Relaxed surfaces of GeSi (F-43m)

Miller indices refer to the conventional cell with roughly a = 5.5 Å. A slab's termination, or an adsorbate's site, needn't be the most stable one. Unless it was free, the lattice is the bulk crystal's, which may come from another functional.

A (110) slab (4 Ge and 4 Si atoms), relaxed in r2SCAN:
8
Lattice="3.921 0 0 0 5.5452 0 0 0 19.7815" pbc="T T F"
Ge 0 5.487 6.665
Si 1.961 1.115 7.424
Si 0 4.331 8.829
Ge 1.961 2.931 8.932
Ge 0 0.158 10.85
Si 1.961 1.559 10.952
Si 0 3.888 12.357
Ge 1.961 2.714 13.117

A (110) slab with CO added as an adsorbate (1 C, 8 Ge, 1 O and 8 Si atoms), relaxed in r2SCAN with the first 8 atoms held:
18
Lattice="3.921 5.5452 0 -3.921 5.5452 0 0 0 19.7815" pbc="T T F"
Ge 0 5.487 5.415
Ge 0 11.032 5.415
Si -1.961 6.66 6.174
Si 1.961 6.66 6.174
Si 0 4.331 7.579
Si 0 9.877 7.579
Ge -1.961 2.931 7.682
Ge 1.961 2.931 7.682
Ge -0.001 0.153 9.55
Ge -0.001 5.703 9.616
Si -1.98 7.095 9.698
Si 1.977 7.095 9.697
Si -0.002 3.889 11.147
Si -0.002 9.562 11.272
Ge -1.995 8.208 11.886
Ge 1.992 8.208 11.886
C -0.002 10.546 12.831
O -0.001 11.03 13.863

A (110) slab (4 Ge and 4 Si atoms), relaxed in RPBE:
8
Lattice="3.9892 0 0 0 5.6416 0 0 0 19.8839" pbc="T T F"
Ge 0 5.585 6.633
Si 1.995 1.115 7.455
Si 0 4.424 8.851
Ge 1.995 2.982 8.973
Ge 0 0.161 10.91
Si 1.995 1.603 11.033
Si 0 3.936 12.429
Ge 1.995 2.764 13.251

A (110) slab with H added as an adsorbate (8 Ge, 1 H and 8 Si atoms), relaxed in RPBE with the first 8 atoms held:
17
Lattice="3.9892 5.6416 0 -3.9892 5.6416 0 0 0 19.8839" pbc="T T F"
Ge 0 5.585 5.383
Ge 0 11.226 5.383
Si -1.995 6.757 6.205
Si 1.995 6.757 6.205
Si 0 4.424 7.601
Si 0 10.065 7.601
Ge -1.995 2.982 7.723
Ge 1.995 2.982 7.723
Ge 0.029 5.741 9.647
Ge -0.035 0.176 9.661
Si -1.968 7.13 9.698
Si 1.932 7.262 9.803
Si 0.208 9.635 11.234
Ge 2.025 3.055 11.528
Si -0.071 4.306 11.618
Ge 2.07 8.342 12.08
H 0.085 5.204 12.819

A (110) slab with H added as an adsorbate (8 Ge, 1 H and 8 Si atoms), relaxed in RPBE with the first 8 atoms held:
17
Lattice="3.9892 5.6416 0 -3.9892 5.6416 0 0 0 19.8839" pbc="T T F"
Ge 0 5.585 5.383
Ge 0 11.226 5.383
Si -1.995 6.757 6.205
Si 1.995 6.757 6.205
Si 0 4.424 7.601
Si 0 10.065 7.601
Ge -1.995 2.982 7.723
Ge 1.995 2.982 7.723
Ge -0.031 0.152 9.658
Ge 0.031 5.794 9.658
Si -1.995 7.167 9.679
Si 1.995 7.315 9.836
Si -0.152 4.019 11.276
Si 0.152 9.661 11.276
Ge 1.995 3.012 11.666
Ge 1.995 8.345 12.185
H -1.995 7.714 12.906

A (110) slab (8 Ge and 8 Si atoms), relaxed in RPBE with the first 8 atoms held:
16
Lattice="3.9892 5.6416 0 -3.9892 5.6416 0 0 0 19.8839" pbc="T T F"
Ge 0 5.585 5.383
Ge 0 11.226 5.383
Si -1.995 6.757 6.205
Si 1.995 6.757 6.205
Si 0 4.424 7.601
Si 0 10.065 7.601
Ge -1.995 2.982 7.723
Ge 1.995 2.982 7.723
Ge -0.001 0.162 9.661
Ge 0.003 5.806 9.661
Si -1.994 7.244 9.782
Si 1.996 7.245 9.781
Si 0 3.94 11.177
Si -0.001 9.58 11.178
Ge -1.995 8.407 11.998
Ge 1.996 8.408 11.996

A (210) slab (12 Ge and 12 Si atoms), relaxed in RPBE with the first 10 atoms held:
24
Lattice="5.6416 0 0 0 12.6151 0 0 0 21.4691" pbc="T T F"
Si 1.41 0.631 9.473
Si 4.231 6.938 9.473
Ge 0 5.046 10.104
Ge 2.821 11.354 10.104
Si 4.231 3.154 10.735
Si 1.41 9.461 10.735
Ge 0 1.262 11.365
Ge 2.821 7.569 11.365
Si 1.41 5.677 11.996
Si 4.231 11.984 11.996
Si 4.77 2.563 7.077
Si 4.108 10.714 7.921
Ge 5.193 0.336 7.98
Si 1.045 4.092 8.074
Ge 1.932 6.497 8.18
Ge 0.14 8.711 8.742
Ge 2.884 2.562 8.788
Ge 2.961 3.905 12.728
Ge 0.064 10.053 12.681
Ge 4.753 6.118 13.289
Si 3.866 8.523 13.395
Si 1.287 1.901 13.548
Ge 2.372 12.279 13.489
Si 1.949 10.052 14.392

A (210) slab with H added as an adsorbate (12 Ge, 1 H and 12 Si atoms), relaxed in RPBE with the first 13 atoms held:
25
Lattice="5.6416 0 0 0 12.6151 0 0 0 21.4691" pbc="T T F"
Si 4.77 2.563 5.827
Ge 5.193 0.336 6.73
Si 4.108 10.714 6.671
Si 1.045 4.092 6.824
Ge 1.932 6.497 6.93
Ge 2.884 2.562 7.538
Ge 0.14 8.711 7.492
Si 1.41 0.631 8.223
Si 4.231 6.938 8.223
Ge 0 5.046 8.854
Ge 2.821 11.354 8.854
Si 4.231 3.154 9.485
Si 1.41 9.461 9.485
Ge 0.107 1.358 10.163
Ge 2.797 7.525 10.155
Si 4.458 11.988 10.712
Si 1.185 5.767 10.842
Ge 2.883 4.001 11.427
Ge 0.144 10.046 11.46
Si 1.64 1.862 12.059
Ge 4.591 6.239 12.139
Si 3.826 8.664 12.15
Ge 2.685 12.245 12.265
Si 2.008 10.108 13.18
H 0.758 2.059 13.27

A (210) slab with H added as an adsorbate (12 Ge, 1 H and 12 Si atoms), relaxed in RPBE with the first 13 atoms held:
25
Lattice="5.6416 0 0 0 12.6151 0 0 0 21.4691" pbc="T T F"
Si 4.77 2.563 5.827
Ge 5.193 0.336 6.73
Si 4.108 10.714 6.671
Si 1.045 4.092 6.824
Ge 1.932 6.497 6.93
Ge 2.884 2.562 7.538
Ge 0.14 8.711 7.492
Si 1.41 0.631 8.223
Si 4.231 6.938 8.223
Ge 0 5.046 8.854
Ge 2.821 11.354 8.854
Si 4.231 3.154 9.485
Si 1.41 9.461 9.485
Ge 0.181 1.396 10.223
Ge 2.795 7.549 10.167
Si 4.474 12.038 10.712
Si 1.202 5.758 10.843
Ge 2.847 3.956 11.406
Ge 0.05 10.007 11.402
Ge 4.588 6.081 12.157
Si 3.838 8.563 12.192
Ge 2.689 12.521 12.205
Si 1.406 2.025 12.375
Si 2.066 10.216 12.839
H 1.713 10.132 14.303

A (210) slab with H added as an adsorbate (12 Ge, 1 H and 12 Si atoms), relaxed in RPBE with the first 13 atoms held:
25
Lattice="5.6416 0 0 0 12.6151 0 0 0 21.4691" pbc="T T F"
Si 4.77 2.563 5.827
Ge 5.193 0.336 6.73
Si 4.108 10.714 6.671
Si 1.045 4.092 6.824
Ge 1.932 6.497 6.93
Ge 2.884 2.562 7.538
Ge 0.14 8.711 7.492
Si 1.41 0.631 8.223
Si 4.231 6.938 8.223
Ge 0 5.046 8.854
Ge 2.821 11.354 8.854
Si 4.231 3.154 9.485
Si 1.41 9.461 9.485
Ge 0.064 1.331 10.163
Ge 2.806 7.541 10.154
Si 4.373 11.976 10.726
Si 1.18 5.81 10.834
Si 2.033 1.832 11.54
Ge 2.946 4.139 11.476
Ge 0.172 10.093 11.464
Ge 4.617 6.351 12.135
Si 3.828 8.752 12.116
Ge 2.935 12.46 12.627
Si 2.038 10.197 13.124
H 3.879 0.38 13.754

A (210) slab with H added as an adsorbate (12 Ge, 1 H and 12 Si atoms, net moment 0.3 μB), relaxed in RPBE with the first 13 atoms held:
25
Lattice="5.6416 0 0 0 12.6151 0 0 0 21.4691" pbc="T T F"
Si 4.77 2.563 5.827
Ge 5.193 0.336 6.73
Si 4.108 10.714 6.671
Si 1.045 4.092 6.824
Ge 1.932 6.497 6.93
Ge 2.884 2.562 7.538
Ge 0.14 8.711 7.492
Si 1.41 0.631 8.223
Si 4.231 6.938 8.223
Ge 0 5.046 8.854
Ge 2.821 11.354 8.854
Si 4.231 3.154 9.485
Si 1.41 9.461 9.485
Ge 2.732 7.564 10.095
Ge 0.187 1.386 10.238
Si 4.483 11.979 10.714
Si 1.243 5.711 10.83
Ge 0.063 9.94 11.431
Ge 3.024 4.074 11.47
Si 3.911 8.336 12.045
Ge 2.575 12.298 12.12
Si 1.556 1.967 12.314
Ge 4.832 5.947 12.381
Si 2.088 10.01 12.907
H 5.282 5.63 13.851

A (210) slab with H added as an adsorbate (12 Ge, 1 H and 12 Si atoms), relaxed in RPBE with the first 13 atoms held:
25
Lattice="5.6416 0 0 0 12.6151 0 0 0 21.4691" pbc="T T F"
Si 4.77 2.563 5.827
Ge 5.193 0.336 6.73
Si 4.108 10.714 6.671
Si 1.045 4.092 6.824
Ge 1.932 6.497 6.93
Ge 2.884 2.562 7.538
Ge 0.14 8.711 7.492
Si 1.41 0.631 8.223
Si 4.231 6.938 8.223
Ge 0 5.046 8.854
Ge 2.821 11.354 8.854
Si 4.231 3.154 9.485
Si 1.41 9.461 9.485
Ge 2.811 7.546 10.126
Ge 0.105 1.333 10.224
Si 4.392 11.99 10.719
Si 1.219 5.811 10.808
Ge 3.075 4.275 11.434
Ge 0.121 10.049 11.446
Ge 4.671 6.345 12.034
Si 3.803 8.677 12.123
Ge 2.507 12.16 12.214
H 2.207 2.744 12.279
Si 1.099 1.552 12.511
Si 1.977 10.019 13.186

A (210) slab (12 Ge and 12 Si atoms), relaxed in RPBE with the first 13 atoms held:
24
Lattice="5.6416 0 0 0 12.6151 0 0 0 21.4691" pbc="T T F"
Si 4.77 2.563 5.827
Ge 5.193 0.336 6.73
Si 4.108 10.714 6.671
Si 1.045 4.092 6.824
Ge 1.932 6.497 6.93
Ge 2.884 2.562 7.538
Ge 0.14 8.711 7.492
Si 1.41 0.631 8.223
Si 4.231 6.938 8.223
Ge 0 5.046 8.854
Ge 2.821 11.354 8.854
Si 4.231 3.154 9.485
Si 1.41 9.461 9.485
Ge 2.771 7.534 10.127
Ge 0.165 1.377 10.241
Si 4.441 12.003 10.722
Si 1.192 5.757 10.831
Ge 2.856 3.975 11.419
Ge 0.117 10.023 11.458
Ge 4.572 6.167 12.089
Si 3.815 8.602 12.119
Ge 2.549 12.327 12.176
Si 1.422 1.942 12.398
Si 2.006 10.135 13.124

A (110) slab with O added as an adsorbate (8 Ge, 1 O and 8 Si atoms), relaxed in r2SCAN with the first 8 atoms held:
17
Lattice="3.921 5.5452 0 -3.921 5.5452 0 0 0 19.7815" pbc="T T F"
Ge 0 5.487 5.415
Ge 0 11.032 5.415
Si -1.961 6.66 6.174
Si 1.961 6.66 6.174
Si 0 4.331 7.579
Si 0 9.877 7.579
Ge -1.961 2.931 7.682
Ge 1.961 2.931 7.682
Ge 0.027 5.737 9.539
Ge -0.044 0.12 9.624
Si -1.976 7.065 9.696
Si 1.955 7.151 9.722
Si -0.209 9.327 11.092
Si 0.207 4.127 11.269
Ge -2.072 8.096 11.933
Ge 1.647 8.116 12.038
O -1.126 4.085 12.148

A (110) slab with S added as an adsorbate (8 Ge, 1 S and 8 Si atoms), relaxed in r2SCAN with the first 8 atoms held:
17
Lattice="3.921 5.5452 0 -3.921 5.5452 0 0 0 19.7815" pbc="T T F"
Ge 0 5.487 5.415
Ge 0 11.032 5.415
Si -1.961 6.66 6.174
Si 1.961 6.66 6.174
Si 0 4.331 7.579
Si 0 9.877 7.579
Ge -1.961 2.931 7.682
Ge 1.961 2.931 7.682
Ge -0.008 0.144 9.548
Ge 0.005 5.654 9.628
Si -1.965 7.077 9.605
Si 1.974 7.13 9.77
Si -0.211 3.812 11.17
Si -3.144 4.713 11.573
Ge 1.852 2.709 11.732
Ge 1.844 8.169 12.072
S -2.717 6.268 12.93

A (110) slab with S added as an adsorbate (8 Ge, 1 S and 8 Si atoms), relaxed in r2SCAN with the first 8 atoms held:
17
Lattice="3.921 5.5452 0 -3.921 5.5452 0 0 0 19.7815" pbc="T T F"
Ge 0 5.487 5.415
Ge 0 11.032 5.415
Si -1.961 6.66 6.174
Si 1.961 6.66 6.174
Si 0 4.331 7.579
Si 0 9.877 7.579
Ge -1.961 2.931 7.682
Ge 1.961 2.931 7.682
Ge 0.073 0.124 9.594
Ge -0.073 5.669 9.594
Si 1.961 6.947 9.593
Si -1.961 7.241 9.757
Si -0.524 4.251 11.538
Si 0.524 9.796 11.538
Ge 1.961 3.46 11.597
Ge 1.961 7.884 11.786
S -1.961 5.509 12.714

A (110) slab with S added as an adsorbate (8 Ge, 1 S and 8 Si atoms), relaxed in r2SCAN with the first 8 atoms held:
17
Lattice="3.921 5.5452 0 -3.921 5.5452 0 0 0 19.7815" pbc="T T F"
Ge 0 5.487 5.415
Ge 0 11.032 5.415
Si -1.961 6.66 6.174
Si 1.961 6.66 6.174
Si 0 4.331 7.579
Si 0 9.877 7.579
Ge -1.961 2.931 7.682
Ge 1.961 2.931 7.682
Si 1.961 6.471 9.1
Ge -3.725 5.62 9.591
Ge -0.196 5.62 9.591
Si -1.961 7.278 9.801
Ge -1.961 2.816 10.424
Si -0.259 4.088 11.457
Si 0.259 9.634 11.457
Ge 1.961 2.835 12.063
S -1.961 4.746 12.781

A (110) slab with S added as an adsorbate (8 Ge, 1 S and 8 Si atoms), relaxed in r2SCAN with the first 8 atoms held:
17
Lattice="3.921 5.5452 0 -3.921 5.5452 0 0 0 19.7815" pbc="T T F"
Ge 0 5.487 5.415
Ge 0 11.032 5.415
Si -1.961 6.66 6.174
Si 1.961 6.66 6.174
Si 0 4.331 7.579
Si 0 9.877 7.579
Ge -1.961 2.931 7.682
Ge 1.961 2.931 7.682
Ge 0 0.112 9.562
Ge 0 5.729 9.603
Si -1.988 7.094 9.683
Si 1.988 7.094 9.683
Si 0 3.941 11.15
Si 0 10.018 11.671
Ge -1.981 2.821 11.763
Ge 1.981 2.821 11.763
S 0 0.553 12.945

A (110) slab (8 Ge and 8 Si atoms), relaxed in r2SCAN with the first 8 atoms held:
16
Lattice="3.921 5.5452 0 -3.921 5.5452 0 0 0 19.7815" pbc="T T F"
Ge 0 5.487 5.415
Ge 0 11.032 5.415
Si -1.961 6.66 6.174
Si 1.961 6.66 6.174
Si 0 4.331 7.579
Si 0 9.877 7.579
Ge -1.961 2.931 7.682
Ge 1.961 2.931 7.682
Ge 0 0.158 9.602
Ge 0 5.703 9.602
Si -1.961 7.109 9.707
Si 1.961 7.108 9.706
Si -0.001 3.886 11.11
Si 0.001 9.432 11.11
Ge -1.961 8.258 11.873
Ge 1.961 8.255 11.873
